Relaxed point defects in BaAl4Sb2O12 (I4/m)

Each is one defect in a periodic cell, named by the atoms that it adds and removes. Nearby atoms may have rearranged, and its site needn't be the most stable one. Unless it was free, the lattice is the bulk crystal's, which may come from another functional.

One interstitial Al atom (Al25Ba6O72Sb12, charge +2, atomic moments summing to 0.4 μB), loosely relaxed in r2SCAN:
115
Lattice="-9.8801 0 0 0 -9.8801 0 -4.9401 -4.9401 13.1766" pbc="T T T"
O -1.975 -8.392 0
O -4.474 -8.33 0
O -8.292 -5.396 0.004
O -1.56 -4.456 0.001
O -1.445 -1.959 0.016
Sb -3.426 -1.583 0.002
O -7.893 -1.468 0
Al -3.319 -8.379 1.449
Al -8.389 -6.567 1.445
Al -1.439 -3.282 1.435
Al -6.557 -1.461 1.383
O -3.252 -10.236 1.548
O -6.64 -9.516 1.535
O -6.487 -6.951 1.477
O -10.252 -6.619 1.527
O -2.941 -6.484 1.469
O -9.49 -3.312 1.535
O -6.955 -3.326 1.515
O -3.322 -2.874 1.548
Ba -9.921 -9.679 1.648
Ba -4.943 -4.973 2.471
O -1.693 -4.59 2.816
O -5.376 -1.642 2.844
O -2.021 -8.319 2.914
Al -6.435 -8.246 2.935
O -4.579 -8.213 2.859
O -8.339 -7.879 2.894
Al -1.643 -6.455 2.924
O -8.212 -5.33 2.874
Al -8.217 -3.521 2.907
Al -3.482 -1.589 2.937
O -1.389 -1.999 3.043
O -8.108 -1.546 3.066
Al -9.619 -11.355 4.391
Sb -6.559 -11.352 4.391
O -3.408 -10.344 4.391
O -6.526 -9.42 4.39
Sb -3.348 -8.384 4.39
O -6.429 -6.931 4.391
Sb -8.414 -6.591 4.39
O -10.362 -6.46 4.39
O -2.973 -6.392 4.39
Sb -11.503 -3.49 4.391
O -6.94 -3.452 4.391
O -9.465 -3.341 4.391
O -3.514 -2.944 4.39
O -11.269 -11.879 5.738
O -8.108 -11.426 5.715
Al -3.482 -11.47 5.845
Al -6.435 -8.247 5.847
O -5.376 -11.522 5.938
O -11.902 -8.32 5.867
O -4.579 -8.213 5.922
O -8.339 -7.878 5.887
Al -11.523 -6.455 5.857
O -8.212 -5.33 5.908
Al -8.217 -3.521 5.874
O -11.573 -4.59 5.965
Ba -4.942 -4.973 6.309
Ba -9.921 -9.68 7.127
O -3.253 -10.237 7.234
O -6.642 -9.516 7.247
O -9.489 -3.313 7.247
O -3.322 -2.875 7.234
Al -3.319 -8.379 7.332
O -6.487 -6.952 7.305
O -10.252 -6.62 7.254
Al -8.389 -6.567 7.336
O -2.941 -6.485 7.312
Al -11.319 -3.281 7.346
O -6.955 -3.326 7.266
Al -6.558 -11.341 7.399
O -11.324 -11.839 8.766
Sb -3.425 -11.464 8.779
O -5.377 -11.439 8.794
O -7.894 -11.348 8.782
O -11.855 -8.392 8.781
Sb -6.42 -8.274 8.789
O -4.474 -8.329 8.781
O -8.403 -7.895 8.791
Sb -11.486 -6.404 8.789
O -8.291 -5.397 8.777
O -11.441 -4.456 8.78
Sb -8.27 -3.45 8.795
Al -11.351 -13.178 10.241
O -13.253 -12.805 10.238
Al -6.56 -11.357 10.25
Al -13.175 -8.392 10.233
Al -8.387 -6.566 10.241
O -6.929 -13.259 10.253
O -9.498 -13.147 10.319
O -13.127 -10.244 10.314
O -6.607 -9.505 10.316
O -6.484 -6.943 10.262
O -10.242 -6.594 10.31
O -12.81 -6.487 10.261
Ba -9.866 -9.881 10.767
Ba -4.926 -4.94 11.201
O -5.301 -11.534 11.647
O -4.558 -8.206 11.639
O -8.188 -5.304 11.644
O -11.547 -4.565 11.642
Al -8.234 -13.333 11.725
O -11.424 -11.883 11.696
Al -13.327 -11.506 11.717
O -7.869 -11.427 11.697
O -11.87 -8.319 11.705
Al -6.411 -8.238 11.717
O -8.312 -7.864 11.72
Al -11.5 -6.417 11.708
Sb -11.36 -13.213 13.169
O -13.342 -12.834 13.167
Sb -6.545 -11.345 13.169
Sb -13.21 -8.39 13.165
O -10.316 -6.499 13.164

One interstitial Sb atom (Al24Ba6O72Sb13, charge +3), loosely relaxed in r2SCAN:
115
Lattice="-9.8801 0 0 0 -9.8801 0 -4.9401 -4.9401 13.1766" pbc="T T T"
O -4.47 -8.322 0.002
O -8.298 -5.39 0.01
O -1.444 -1.958 0.014
O -7.898 -1.462 0.001
Ba -9.903 -9.637 1.444
Al -8.385 -6.56 1.447
Al -1.443 -3.295 1.41
Al -6.556 -1.459 1.373
O -3.256 -10.242 1.543
O -6.633 -9.517 1.533
Al -3.319 -8.388 1.45
O -6.493 -6.951 1.484
O -10.246 -6.634 1.521
O -2.93 -6.498 1.477
O -9.495 -3.29 1.544
O -6.956 -3.329 1.511
O -3.317 -2.885 1.543
Ba -4.939 -4.989 2.468
O -1.673 -4.602 2.806
O -5.365 -1.656 2.833
O -2.002 -8.352 2.915
Al -6.434 -8.252 2.932
O -4.574 -8.221 2.864
O -8.35 -7.899 2.894
Al -1.631 -6.482 2.921
O -8.231 -5.326 2.885
Al -8.208 -3.52 2.894
Al -3.49 -1.595 2.923
O -1.436 -2.005 3.039
O -8.06 -1.531 3.03
Sb -6.511 -11.362 4.391
Sb -9.738 -11.045 4.392
O -3.402 -10.363 4.391
O -6.532 -9.435 4.391
Sb -3.339 -8.395 4.391
O -6.437 -6.944 4.391
Sb -8.418 -6.607 4.39
O -10.361 -6.467 4.391
O -2.957 -6.406 4.391
Sb -1.661 -3.54 4.391
O -6.958 -3.44 4.39
O -9.486 -3.244 4.389
O -3.528 -2.964 4.391
O -11.316 -11.886 5.742
O -8.061 -11.412 5.75
Al -6.433 -8.252 5.85
O -5.366 -11.536 5.949
Al -3.491 -11.475 5.859
O -11.883 -8.352 5.866
O -4.574 -8.222 5.917
O -8.35 -7.898 5.887
Al -11.511 -6.481 5.86
O -8.231 -5.326 5.895
Al -8.208 -3.519 5.886
O -11.553 -4.601 5.975
Ba -4.939 -4.99 6.312
O -3.256 -10.242 7.239
O -6.633 -9.517 7.249
O -9.494 -3.291 7.237
O -3.317 -2.885 7.238
Ba -9.903 -9.637 7.339
Al -3.319 -8.387 7.331
O -6.493 -6.952 7.298
O -10.247 -6.633 7.26
Al -8.386 -6.56 7.334
O -2.93 -6.497 7.304
O -6.957 -3.329 7.27
Al -6.555 -11.34 7.41
Al -11.322 -3.295 7.371
O -11.324 -11.838 8.769
Sb -3.425 -11.464 8.786
O -5.375 -11.446 8.797
O -7.897 -11.343 8.781
O -11.855 -8.396 8.79
Sb -6.415 -8.274 8.787
O -4.471 -8.322 8.78
O -8.399 -7.89 8.795
Sb -11.482 -6.407 8.791
O -8.297 -5.39 8.772
O -11.437 -4.462 8.788
Sb -8.278 -3.444 8.796
O -6.936 -13.254 10.248
Al -11.35 -13.176 10.248
O -13.247 -12.804 10.239
Al -13.176 -8.394 10.236
Al -8.39 -6.562 10.238
O -9.501 -13.142 10.321
Al -6.56 -11.353 10.251
O -13.13 -10.243 10.318
O -6.603 -9.503 10.314
O -6.487 -6.942 10.254
O -10.242 -6.597 10.311
O -12.807 -6.489 10.257
Ba -9.868 -9.884 10.877
Ba -4.928 -4.944 11.082
O -5.301 -11.539 11.647
O -4.561 -8.202 11.637
O -8.191 -5.303 11.64
O -11.544 -4.564 11.644
Al -8.235 -13.335 11.722
O -11.426 -11.882 11.704
Al -13.33 -11.502 11.72
O -7.866 -11.429 11.701
O -11.876 -8.314 11.71
Al -6.41 -8.236 11.71
O -8.307 -7.863 11.719
Al -11.5 -6.414 11.708
O -6.914 -13.338 13.168
Sb -11.354 -13.214 13.171
O -13.338 -12.829 13.163
Sb -6.541 -11.348 13.167
O -6.496 -9.402 13.17
Sb -13.219 -8.383 13.162
O -10.316 -6.506 13.162
Sb -8.366 -6.524 13.172

One interstitial Sb atom (Al24Ba6O72Sb13, charge +2, atomic moments summing to 0.6 μB), loosely relaxed in r2SCAN:
115
Lattice="-9.8801 0 0 0 -9.8801 0 -4.9401 -4.9401 13.1766" pbc="T T T"
O -4.47 -8.318 -0.001
O -8.315 -5.389 0.009
O -1.462 -1.966 0.003
O -7.901 -1.462 0.001
Ba -9.891 -9.702 1.373
Al -3.312 -8.397 1.449
Al -1.461 -3.295 1.427
Al -6.57 -1.463 1.414
O -3.258 -10.253 1.531
O -6.62 -9.506 1.528
O -6.492 -6.94 1.484
O -10.249 -6.641 1.52
Al -8.392 -6.559 1.453
O -2.93 -6.501 1.478
O -6.95 -3.357 1.493
O -9.5 -3.253 1.548
O -3.353 -2.921 1.498
Ba -4.938 -4.976 2.485
O -1.653 -4.61 2.82
O -5.318 -1.67 2.828
O -1.999 -8.364 2.91
Al -6.429 -8.25 2.935
O -4.569 -8.223 2.861
O -8.342 -7.891 2.896
Al -1.629 -6.485 2.925
O -8.257 -5.304 2.888
Al -8.207 -3.476 2.91
Al -3.468 -1.627 2.918
O -1.552 -2.032 3.001
O -7.911 -1.533 2.984
Sb -6.462 -11.375 4.391
Sb -9.761 -10.853 4.403
O -3.395 -10.377 4.391
O -6.507 -9.431 4.391
Sb -3.337 -8.412 4.39
O -6.431 -6.93 4.391
Sb -8.413 -6.588 4.39
O -10.358 -6.495 4.391
O -2.954 -6.425 4.391
Sb -11.515 -3.499 4.391
O -6.936 -3.463 4.391
O -9.477 -3.136 4.391
O -3.545 -3.016 4.39
O -11.432 -11.913 5.779
O -7.902 -11.417 5.802
Al -6.428 -8.251 5.847
Al -3.467 -11.506 5.863
O -11.88 -8.363 5.871
O -4.569 -8.223 5.92
O -8.341 -7.889 5.885
Al -11.509 -6.485 5.856
O -8.256 -5.305 5.894
Al -8.206 -3.477 5.872
O -5.317 -11.55 5.954
O -11.532 -4.609 5.962
Ba -4.936 -4.975 6.294
O -9.499 -3.254 7.233
O -3.256 -10.253 7.25
O -6.619 -9.506 7.255
Al -3.312 -8.398 7.331
O -6.492 -6.941 7.298
O -10.249 -6.642 7.262
Al -8.392 -6.56 7.328
O -2.929 -6.502 7.303
O -6.949 -3.359 7.29
O -3.35 -2.921 7.282
Al -6.568 -11.344 7.368
Ba -9.889 -9.708 7.367
Al -11.339 -3.295 7.356
O -11.339 -11.844 8.779
Sb -3.447 -11.476 8.787
O -5.395 -11.442 8.79
O -7.902 -11.342 8.781
O -11.859 -8.399 8.798
Sb -6.412 -8.266 8.786
O -4.469 -8.317 8.782
O -8.395 -7.886 8.795
Sb -11.485 -6.41 8.789
O -8.315 -5.391 8.772
O -11.429 -4.464 8.785
Sb -8.281 -3.445 8.788
Al -11.353 -13.175 10.245
Al -6.57 -11.35 10.243
Al -13.18 -8.394 10.24
Al -8.396 -6.564 10.234
O -6.945 -13.255 10.25
O -9.504 -13.139 10.318
O -13.255 -12.806 10.252
O -13.141 -10.246 10.319
O -6.605 -9.498 10.314
O -6.487 -6.936 10.255
O -10.249 -6.603 10.315
O -12.811 -6.484 10.258
Ba -9.878 -9.876 10.892
Ba -4.938 -4.933 11.089
O -5.308 -11.542 11.643
O -4.564 -8.199 11.64
O -8.203 -5.307 11.637
O -11.545 -4.558 11.644
Al -8.24 -13.335 11.719
O -11.427 -11.875 11.703
Al -13.335 -11.503 11.723
O -7.871 -11.424 11.7
O -11.884 -8.315 11.708
Al -6.414 -8.235 11.714
O -8.315 -7.867 11.705
Al -11.51 -6.41 11.716
O -6.921 -13.338 13.159
Sb -11.352 -13.206 13.172
O -13.332 -12.823 13.162
Sb -6.544 -11.352 13.169
O -6.489 -9.405 13.174
Sb -13.22 -8.383 13.17
O -10.336 -6.501 13.169
Sb -8.388 -6.535 13.169

O in place of one Ba atom (Al24Ba5O73Sb12, charge -1, atomic moments summing to 0.8 μB), loosely relaxed in r2SCAN:
114
Lattice="-9.8801 0 0 0 -9.8801 0 -4.9401 -4.9401 13.1766" pbc="T T T"
Sb -6.421 -8.259 -0.001
Sb -1.608 -6.39 -0.001
Sb -8.271 -3.47 0.012
Sb -3.591 -1.568 0.024
O -1.377 -1.927 0.151
O -0.573 -0.912 0.613
O -3.383 -2.931 1.427
O -3.312 -10.254 1.526
O -6.57 -9.496 1.518
Al -3.264 -8.389 1.454
O -6.479 -6.929 1.466
Al -8.419 -6.616 1.457
O -10.263 -6.524 1.52
O -2.949 -6.449 1.46
O -9.508 -3.352 1.541
O -6.941 -3.386 1.474
Al -6.677 -1.447 1.474
Al -1.466 -3.353 1.55
Ba -4.97 -4.95 2.516
Al -6.447 -8.253 2.927
O -2.04 -8.293 2.903
O -4.579 -8.201 2.858
O -8.304 -7.842 2.91
Al -1.625 -6.453 2.939
O -8.195 -5.3 2.868
O -1.696 -4.598 2.898
Al -8.257 -3.442 2.945
O -1.595 -2.071 2.932
O -5.3 -1.674 2.853
O -7.861 -1.578 2.929
Al -3.437 -1.63 2.958
Sb -6.545 -11.363 4.38
O -3.379 -10.348 4.405
O -6.492 -9.411 4.396
Sb -3.333 -8.393 4.377
O -6.398 -6.903 4.413
O -10.348 -6.495 4.406
Sb -8.394 -6.548 4.378
O -2.976 -6.404 4.423
O -6.901 -3.477 4.419
O -9.415 -3.392 4.413
Sb -11.366 -3.338 4.416
O -3.484 -2.98 4.432
Al -3.467 -11.52 5.849
Al -6.408 -8.232 5.828
Al -11.522 -6.418 5.844
Al -8.228 -3.468 5.845
O -11.438 -11.89 5.894
O -5.316 -11.541 5.931
O -7.863 -11.439 5.882
O -11.887 -8.322 5.877
O -4.557 -8.212 5.931
O -8.313 -7.864 5.883
O -8.209 -5.318 5.931
O -11.548 -4.565 5.951
Ba -4.926 -4.933 6.263
Ba -9.872 -9.878 6.741
O -6.601 -9.495 7.248
Al -6.574 -11.358 7.325
O -3.269 -10.25 7.254
Al -3.29 -8.392 7.323
O -6.474 -6.923 7.306
O -10.245 -6.605 7.259
Al -8.39 -6.569 7.325
O -2.929 -6.483 7.319
O -6.93 -3.399 7.318
Al -11.355 -3.296 7.344
O -9.496 -3.277 7.258
O -3.393 -2.937 7.324
O -11.343 -11.847 8.784
Sb -3.454 -11.476 8.785
O -7.9 -11.353 8.779
O -5.405 -11.436 8.784
O -11.843 -8.399 8.785
Sb -6.404 -8.254 8.761
O -4.459 -8.317 8.783
O -8.385 -7.891 8.8
Sb -11.471 -6.416 8.79
O -8.306 -5.405 8.796
O -11.427 -4.466 8.798
Sb -8.263 -3.455 8.786
Al -11.348 -13.168 10.245
Al -6.577 -11.362 10.232
Al -13.175 -8.389 10.239
Al -8.366 -6.561 10.245
O -6.941 -13.261 10.274
O -9.492 -13.156 10.32
O -13.255 -12.792 10.266
O -13.144 -10.241 10.311
O -6.61 -9.508 10.279
O -6.464 -6.948 10.278
O -10.235 -6.616 10.336
O -12.816 -6.483 10.257
Ba -9.891 -9.868 10.616
Ba -4.872 -4.814 11.417
O -5.312 -11.512 11.636
Al -6.391 -8.311 11.644
O -4.57 -8.212 11.644
O -11.554 -4.559 11.636
Al -8.237 -13.303 11.735
O -11.391 -11.867 11.676
Al -13.315 -11.493 11.728
O -7.878 -11.374 11.676
O -11.889 -8.341 11.68
Al -11.562 -6.421 11.713
O -8.193 -5.314 11.677
O -8.247 -7.835 11.762
O -6.953 -13.286 13.141
O -13.319 -12.799 13.13
O -12.857 -6.443 13.142
O -9.412 -13.26 13.169
O -13.24 -10.345 13.17
O -6.502 -9.347 13.166
O -10.424 -6.509 13.171

O in place of one Al atom (Al23Ba6O73Sb12, charge +1), loosely relaxed in r2SCAN:
114
Lattice="-9.8801 0 0 0 -9.8801 0 -4.9401 -4.9401 13.1766" pbc="T T T"
O -2.038 -8.403 0.012
O -4.536 -8.295 -0.001
Sb -1.636 -6.415 0.036
O -1.576 -4.463 0.017
Sb -8.26 -3.375 0.026
O -1.469 -1.974 -0.001
Sb -3.458 -1.593 0.004
O -5.417 -1.53 0.007
O -7.895 -1.431 -0.001
O -6.541 -6.685 1.242
O -7.913 -6.269 1.183
O -3.311 -10.229 1.531
O -6.612 -9.422 1.546
Al -3.355 -8.369 1.455
O -3.038 -6.464 1.473
O -6.942 -3.354 1.485
O -9.492 -3.328 1.539
Al -1.488 -3.28 1.454
O -3.394 -2.908 1.488
Al -6.562 -1.438 1.469
O -10.349 -6.629 1.557
Ba -9.853 -9.646 1.848
Ba -4.884 -4.85 2.611
O -2.065 -8.313 2.908
O -4.63 -8.161 2.853
Al -1.666 -6.405 2.932
O -1.686 -4.546 2.857
Al -8.256 -3.371 2.95
O -1.527 -1.98 2.899
O -5.318 -1.646 2.868
Al -3.442 -1.602 2.935
O -7.864 -1.512 2.923
Al -6.442 -8.302 3.063
O -8.236 -7.965 3.056
O -7.961 -5.181 3.056
Sb -6.532 -11.362 4.418
O -3.402 -10.327 4.39
Sb -3.359 -8.376 4.401
O -6.385 -6.928 4.449
Sb -8.392 -6.582 4.4
O -10.34 -6.494 4.373
O -2.974 -6.398 4.403
O -6.906 -3.466 4.424
O -9.405 -3.363 4.393
Sb -11.356 -3.314 4.382
O -3.461 -2.942 4.376
O -6.452 -9.438 4.469
Al -3.451 -11.519 5.833
Al -11.507 -6.422 5.841
O -11.424 -11.877 5.863
O -5.308 -11.573 5.94
O -7.871 -11.448 5.879
O -11.886 -8.328 5.861
Al -6.415 -8.236 5.897
O -8.317 -7.886 5.912
O -8.216 -5.332 5.937
O -11.536 -4.564 5.906
Al -8.252 -3.483 5.865
O -4.563 -8.208 5.952
Ba -4.937 -4.968 6.313
Ba -9.885 -9.878 6.888
O -3.276 -10.261 7.239
Al -6.581 -11.376 7.349
O -6.601 -9.522 7.272
Al -3.295 -8.409 7.337
O -6.48 -6.953 7.345
O -10.253 -6.629 7.253
Al -8.397 -6.591 7.347
O -2.934 -6.504 7.315
O -6.942 -3.409 7.313
Al -11.357 -3.316 7.31
O -9.503 -3.282 7.255
O -3.385 -2.946 7.279
O -11.359 -11.874 8.763
O -5.41 -11.454 8.791
Sb -3.464 -11.502 8.754
O -7.905 -11.37 8.789
O -11.852 -8.441 8.788
O -4.467 -8.351 8.803
Sb -6.418 -8.299 8.808
O -8.398 -7.923 8.805
Sb -11.485 -6.451 8.78
O -8.317 -5.424 8.801
O -11.428 -4.502 8.754
Sb -8.269 -3.474 8.789
Al -11.353 -13.209 10.171
O -13.29 -12.884 10.183
Al -13.173 -8.452 10.24
Al -8.399 -6.599 10.245
O -6.944 -13.277 10.272
O -9.506 -13.153 10.309
Al -6.575 -11.376 10.253
O -13.156 -10.309 10.331
O -6.608 -9.524 10.341
O -6.483 -6.975 10.291
O -10.252 -6.66 10.311
O -12.811 -6.543 10.272
Ba -9.866 -9.911 10.671
Ba -4.971 -4.987 11.255
O -11.456 -11.946 11.638
Al -13.375 -11.682 11.643
O -8.228 -5.313 11.642
O -11.496 -4.629 11.553
Al -8.252 -13.334 11.725
O -5.319 -11.549 11.673
O -7.879 -11.432 11.701
O -11.881 -8.362 11.731
Al -6.438 -8.263 11.744
O -4.55 -8.29 11.687
O -8.343 -7.878 11.716
Al -11.496 -6.46 11.702
O -13.362 -13.089 12.931
Sb -11.411 -13.308 13.075
O -13.064 -10.433 13.143

O in place of one Al atom (Al23Ba6O73Sb12, charge -1), loosely relaxed in r2SCAN:
114
Lattice="-9.8801 0 0 0 -9.8801 0 -4.9401 -4.9401 13.1766" pbc="T T T"
O -4.479 -8.346 0.001
O -1.515 -4.504 0.008
O -1.481 -2.002 0.002
O -5.404 -1.58 0.005
Al -3.298 -8.423 1.443
Al -6.597 -1.488 1.439
O -3.244 -10.276 1.526
O -6.668 -9.532 1.541
O -6.36 -7.052 1.504
O -2.84 -6.499 1.493
O -6.95 -3.361 1.478
O -9.504 -3.254 1.538
Al -1.473 -3.322 1.461
O -3.393 -2.964 1.48
Ba -9.873 -9.945 1.729
O -10.296 -6.832 1.651
O -8.834 -7.042 1.77
Ba -5.117 -4.987 2.459
O -4.515 -8.255 2.872
Al -6.341 -8.242 2.882
O -1.631 -4.575 2.874
O -1.552 -2.009 2.906
Al -3.462 -1.661 2.934
O -5.314 -1.641 2.856
O -7.888 -1.535 2.928
O -1.99 -8.352 2.951
O -8.56 -7.884 2.955
Al -1.681 -6.418 3.027
Al -8.253 -3.404 2.954
O -8.039 -5.144 3.076
O -6.433 -6.942 4.345
Sb -6.537 -11.319 4.394
O -3.365 -10.367 4.393
O -6.545 -9.372 4.355
Sb -3.311 -8.427 4.41
O -10.346 -6.447 4.426
Sb -8.385 -6.403 4.409
O -2.973 -6.422 4.415
Sb -11.35 -3.319 4.399
O -9.408 -3.31 4.427
O -3.458 -2.969 4.399
O -6.869 -3.381 4.466
Al -3.451 -11.51 5.847
Al -6.432 -8.209 5.821
O -8.33 -7.813 5.84
O -11.423 -11.862 5.871
O -5.303 -11.483 5.93
O -7.87 -11.37 5.889
O -11.872 -8.32 5.886
O -4.567 -8.213 5.915
Al -11.517 -6.401 5.866
O -11.547 -4.545 5.935
Al -8.218 -3.4 5.858
O -8.186 -5.256 5.989
Ba -4.927 -4.896 6.242
Ba -9.87 -9.852 6.908
O -3.261 -10.235 7.238
O -6.617 -9.472 7.234
Al -6.571 -11.326 7.329
Al -3.298 -8.384 7.335
O -6.474 -6.92 7.293
O -10.247 -6.596 7.251
Al -8.389 -6.552 7.336
O -2.935 -6.472 7.305
O -6.924 -3.351 7.315
Al -11.348 -3.275 7.334
O -9.491 -3.237 7.25
O -3.389 -2.918 7.289
O -11.336 -11.833 8.758
Sb -3.446 -11.464 8.773
O -5.404 -11.41 8.77
O -7.901 -11.331 8.785
O -11.852 -8.392 8.769
Sb -6.413 -8.26 8.774
O -4.467 -8.303 8.776
O -8.395 -7.893 8.761
Sb -11.472 -6.41 8.787
O -8.314 -5.395 8.79
O -11.413 -4.461 8.771
Sb -8.266 -3.443 8.781
Al -11.35 -13.183 10.243
O -13.252 -12.82 10.187
Al -6.584 -11.351 10.214
Al -13.179 -8.395 10.242
Al -8.392 -6.581 10.235
O -12.805 -6.479 10.246
O -6.947 -13.26 10.259
O -9.493 -13.131 10.302
O -13.151 -10.25 10.294
O -6.601 -9.497 10.309
O -6.497 -6.938 10.251
O -10.238 -6.637 10.304
Ba -9.916 -9.887 10.645
Ba -4.887 -4.911 11.21
O -5.327 -11.57 11.604
O -4.567 -8.165 11.616
O -8.21 -5.331 11.642
O -11.435 -4.589 11.609
Al -8.274 -13.353 11.726
O -11.409 -11.878 11.672
O -7.886 -11.423 11.697
O -11.871 -8.319 11.673
Al -6.4 -8.238 11.716
O -8.318 -7.898 11.695
Al -11.514 -6.422 11.725
Al -13.333 -11.554 11.75
O -13.366 -13.112 12.821
Sb -6.527 -11.385 13.127
O -13.317 -10.338 13.062
O -6.913 -13.354 13.16
Sb -11.436 -13.206 13.173
Sb -13.216 -8.468 13.163
Sb -8.405 -6.569 13.175
O -12.844 -6.444 13.159

O in place of one Al atom (Al23Ba6O73Sb12, charge -3), loosely relaxed in r2SCAN:
114
Lattice="-9.8801 0 0 0 -9.8801 0 -4.9401 -4.9401 13.1766" pbc="T T T"
O -2.034 -8.447 0.009
O -1.59 -4.477 0.01
Sb -8.3 -3.537 0.021
O -1.512 -1.974 -0.001
O -5.439 -1.577 0.01
Sb -3.488 -1.604 0.012
O -7.925 -1.49 0
Sb -1.579 -6.449 0.062
O -5.518 -5.813 0.435
O -6.357 -6.78 1.192
Al -3.368 -8.383 1.441
O -3.337 -10.25 1.543
O -2.983 -6.515 1.508
O -6.985 -3.336 1.511
Al -1.492 -3.287 1.459
O -3.413 -2.929 1.495
Al -6.627 -1.476 1.462
O -6.624 -9.463 1.554
O -10.335 -6.713 1.577
O -9.534 -3.262 1.551
Ba -9.79 -9.558 1.827
Ba -5.028 -4.913 2.643
O -2.057 -8.368 2.943
O -4.604 -8.213 2.876
Al -1.652 -6.435 2.923
O -1.687 -4.557 2.878
O -1.574 -1.979 2.919
O -5.34 -1.656 2.878
Al -3.477 -1.63 2.939
Al -6.42 -8.295 3.036
O -8.083 -5.199 3.011
Al -8.273 -3.439 2.952
O -7.896 -1.507 2.955
O -8.197 -8 3.064
Sb -8.381 -6.528 4.302
Sb -6.562 -11.352 4.426
O -3.422 -10.355 4.412
Sb -3.355 -8.406 4.408
O -6.355 -6.912 4.45
O -10.355 -6.526 4.384
O -2.975 -6.426 4.421
Sb -11.368 -3.306 4.386
O -9.426 -3.316 4.423
O -3.481 -2.956 4.411
O -6.419 -9.431 4.476
O -6.91 -3.415 4.467
Al -11.514 -6.432 5.831
O -11.445 -11.872 5.885
Al -3.479 -11.526 5.856
O -7.896 -11.407 5.918
O -11.893 -8.354 5.887
Al -6.435 -8.212 5.874
O -8.32 -7.852 5.879
O -8.228 -5.315 5.931
O -11.546 -4.564 5.913
Al -8.254 -3.467 5.858
O -5.33 -11.555 5.963
O -4.568 -8.213 5.96
Ba -4.965 -4.952 6.278
Ba -9.877 -9.853 7.028
O -10.271 -6.634 7.248
O -3.299 -10.27 7.26
O -6.626 -9.501 7.274
Al -3.312 -8.414 7.342
O -6.482 -6.932 7.337
Al -8.408 -6.574 7.302
O -2.949 -6.492 7.297
O -6.96 -3.403 7.325
Al -11.379 -3.303 7.318
O -9.52 -3.272 7.259
O -3.416 -2.956 7.285
Al -6.603 -11.364 7.352
O -11.438 -4.501 8.748
O -11.386 -11.887 8.761
Sb -3.493 -11.514 8.788
O -7.924 -11.369 8.799
O -5.445 -11.447 8.792
O -11.887 -8.424 8.773
Sb -6.443 -8.281 8.806
O -4.494 -8.324 8.788
O -8.418 -7.909 8.77
Sb -11.504 -6.449 8.781
O -8.356 -5.423 8.782
Sb -8.298 -3.473 8.799
Al -11.41 -13.234 10.202
O -13.343 -12.905 10.166
Al -8.435 -6.61 10.238
O -12.848 -6.496 10.232
O -6.97 -13.303 10.263
O -9.533 -13.158 10.313
Al -6.61 -11.381 10.267
O -13.204 -10.285 10.299
O -6.617 -9.516 10.335
Al -13.217 -8.422 10.255
O -6.53 -6.95 10.266
O -10.279 -6.648 10.306
Ba -9.975 -10.005 11.116
Ba -4.95 -4.97 11.321
O -11.545 -11.992 11.586
O -5.362 -11.613 11.633
O -4.599 -8.153 11.636
O -8.247 -5.338 11.631
O -11.511 -4.636 11.581
Al -8.271 -13.359 11.745
O -7.863 -11.468 11.728
O -11.926 -8.308 11.677
Al -6.439 -8.247 11.744
O -8.356 -7.883 11.71
Al -11.556 -6.454 11.729
Al -13.411 -11.578 11.782
O -13.408 -13.111 12.94
O -13.358 -10.33 13.038
Sb -11.46 -13.251 13.114
O -9.478 -13.345 13.149
